Relaxed structures from a DFT study of these cases:
- interstitial N in Mo3Al (Pm-3n)
- off-center N on Al's site in Mo3Al (Pm-3n)
- off-center N on Mo's site in Mo3Al (Pm-3n)

They can include metastable forms and reference structures, such as a clean host or a free molecule. Learned potentials proposed many of the starting structures, and made any amorphous part.

A periodic cell (Al54Mo161N), relaxed in r2SCAN:
216
Lattice="14.8408 0 0 0 14.8408 0 0 0 14.8408" pbc="T T T"
Al 9.904 0.001 0.009
Mo 7.418 1.236 0.008
Mo 12.39 1.238 0.009
Mo 2.462 3.702 0.01
Mo 7.415 3.708 0.005
Al 4.94 4.943 -0.001
Al 9.886 4.947 0.001
Mo 2.469 6.18 0.002
Mo 7.415 6.183 0.001
Mo 2.471 8.657 -0.001
Mo 7.418 8.656 -0.001
Mo 12.364 8.661 0
Al -0.001 9.895 0.003
Al 4.945 9.891 0.001
Al 9.892 9.896 0
Mo 2.471 11.13 0.01
Mo 7.421 11.131 0.003
Mo 12.366 11.134 0.004
Mo 7.422 13.603 0.009
Mo 12.389 13.61 0.005
Al 4.958 14.834 0.012
Mo 4.915 2.475 1.244
Mo 9.897 2.472 1.238
Mo 14.786 2.55 1.204
Mo 4.942 7.417 1.238
Mo 9.89 7.422 1.236
Mo 14.837 7.424 1.237
Mo 14.819 12.349 1.232
Mo 4.928 12.357 1.236
Mo 9.9 12.371 1.24
Mo 8.669 0.003 2.473
Mo 13.813 0.053 2.473
N 0.704 1.107 2.473
Al 2.39 2.375 2.473
Al 7.403 2.46 2.473
Al 12.354 2.461 2.473
Mo 1.231 4.935 2.473
Mo 3.699 4.932 2.473
Mo 6.174 4.941 2.473
Mo 8.646 4.941 2.473
Mo 11.122 4.949 2.473
Mo 13.592 4.961 2.473
Al 2.469 7.418 2.473
Al 7.417 7.419 2.473
Al 12.362 7.427 2.473
Mo 1.237 9.897 2.473
Mo 3.7 9.908 2.473
Mo 6.18 9.895 2.473
Mo 8.652 9.899 2.473
Mo 11.129 9.9 2.473
Mo 13.603 9.899 2.473
Al 2.422 12.418 2.473
Al 7.41 12.377 2.473
Al 12.376 12.39 2.473
Mo 3.637 14.815 2.473
Mo 6.13 14.834 2.473
Mo 11.162 14.837 2.473
Mo 4.915 2.475 3.703
Mo 9.897 2.472 3.709
Mo 14.786 2.55 3.743
Mo 4.942 7.417 3.709
Mo 9.89 7.422 3.71
Mo 14.837 7.424 3.71
Mo 14.819 12.349 3.715
Mo 4.928 12.357 3.71
Mo 9.9 12.371 3.707
Al 9.904 0.001 4.938
Mo 7.418 1.236 4.939
Mo 12.39 1.238 4.938
Mo 2.462 3.702 4.936
Mo 7.415 3.708 4.942
Al 4.94 4.943 4.948
Al 9.886 4.947 4.946
Mo 2.469 6.18 4.945
Mo 7.415 6.183 4.946
Mo 2.471 8.657 4.948
Mo 7.418 8.656 4.948
Mo 12.364 8.661 4.947
Al -0.001 9.895 4.944
Al 4.945 9.891 4.946
Al 9.892 9.896 4.947
Mo 2.471 11.13 4.937
Mo 7.421 11.131 4.944
Mo 12.366 11.134 4.943
Mo 7.422 13.603 4.938
Mo 12.389 13.61 4.942
Al 4.958 14.834 4.935
Mo 2.521 1.23 5.016
Mo 12.362 3.717 4.954
Al 14.831 4.974 4.965
Mo 12.356 6.19 4.952
Mo 2.508 13.608 4.987
Al 0.05 14.816 4.961
Mo 0.017 2.466 6.204
Mo 4.944 2.467 6.182
Mo 9.895 2.471 6.182
Mo 4.945 7.419 6.184
Mo 9.89 7.422 6.184
Mo 14.839 7.427 6.188
Mo 0.006 12.364 6.188
Mo 4.954 12.363 6.185
Mo 9.898 12.371 6.181
Mo 3.715 -0.001 7.424
Mo 6.189 -0.001 7.42
Mo 8.664 0 7.416
Mo 11.137 0 7.415
Al 2.481 2.478 7.434
Al 7.422 2.472 7.416
Al 12.37 2.472 7.42
Mo 1.239 4.947 7.422
Mo 3.712 4.949 7.422
Mo 6.184 4.944 7.418
Mo 8.657 4.946 7.42
Mo 11.129 4.947 7.419
Mo 13.602 4.947 7.428
Al 2.472 7.42 7.42
Al 7.419 7.419 7.421
Al 12.365 7.421 7.422
Mo 1.237 9.893 7.42
Mo 3.711 9.891 7.42
Mo 6.185 9.894 7.418
Mo 8.658 9.895 7.419
Mo 11.131 9.896 7.42
Mo 13.604 9.894 7.42
Al 2.479 12.362 7.424
Al 7.426 12.368 7.418
Al 12.371 12.369 7.418
Mo 1.243 14.833 7.443
Mo 13.613 14.839 7.416
Mo 0.001 2.473 8.663
Mo 4.953 2.472 8.657
Mo 9.895 2.473 8.657
Mo -0.001 7.42 8.658
Mo 4.947 7.419 8.657
Mo 9.893 7.42 8.657
Mo 0.003 12.364 8.657
Mo 4.954 12.365 8.658
Mo 9.897 12.368 8.657
Al 4.95 -0.001 9.894
Al 9.897 0 9.894
Mo 2.476 1.235 9.894
Mo 7.425 1.235 9.894
Mo 12.368 1.235 9.894
Mo 2.478 3.711 9.894
Mo 7.424 3.709 9.894
Mo 12.37 3.71 9.894
Al 0.005 4.948 9.894
Al 4.95 4.945 9.894
Al 9.895 4.947 9.894
Mo 2.477 6.184 9.894
Mo 7.421 6.182 9.894
Mo 12.368 6.183 9.894
Mo 2.475 8.656 9.894
Mo 7.422 8.658 9.894
Mo 12.366 8.657 9.894
Al 0.001 9.891 9.894
Al 4.95 9.892 9.894
Al 9.896 9.894 9.894
Mo 2.475 11.126 9.894
Mo 7.425 11.13 9.894
Mo 12.37 11.13 9.894
Mo 2.477 13.598 9.894
Mo 7.424 13.604 9.894
Mo 12.367 13.603 9.894
Al 14.839 14.836 9.894
Mo 0.001 2.473 11.125
Mo 4.953 2.472 11.131
Mo 9.895 2.473 11.131
Mo -0.001 7.42 11.13
Mo 4.947 7.419 11.13
Mo 9.893 7.42 11.131
Mo 0.003 12.364 11.131
Mo 4.954 12.365 11.13
Mo 9.897 12.368 11.131
Mo 1.243 14.833 12.345
Mo 3.715 -0.001 12.364
Mo 6.189 -0.001 12.367
Mo 8.664 0 12.372
Mo 11.137 0 12.373
Al 2.481 2.478 12.354
Al 7.422 2.472 12.371
Al 12.37 2.472 12.368
Mo 1.239 4.947 12.366
Mo 3.712 4.949 12.366
Mo 6.184 4.944 12.369
Mo 8.657 4.946 12.367
Mo 11.129 4.947 12.369
Mo 13.602 4.947 12.359
Al 2.472 7.42 12.368
Al 7.419 7.419 12.367
Al 12.365 7.421 12.366
Mo 1.237 9.893 12.368
Mo 3.711 9.891 12.367
Mo 6.185 9.894 12.37
Mo 8.658 9.895 12.368
Mo 11.131 9.896 12.367
Mo 13.604 9.894 12.368
Al 2.479 12.362 12.364
Al 7.426 12.368 12.37
Al 12.371 12.369 12.37
Mo 13.613 14.839 12.372
Mo 0.017 2.466 13.583
Mo 4.944 2.467 13.606
Mo 9.895 2.471 13.606
Mo 4.945 7.419 13.603
Mo 9.89 7.422 13.603
Mo 14.839 7.427 13.6
Mo 0.006 12.364 13.6
Mo 4.954 12.363 13.603
Mo 9.898 12.371 13.607
Mo 2.521 1.23 14.772
Mo 12.362 3.717 14.834
Al 14.831 4.974 14.823
Mo 12.356 6.19 14.836
Mo 2.508 13.608 14.801
Al 0.05 14.816 14.827
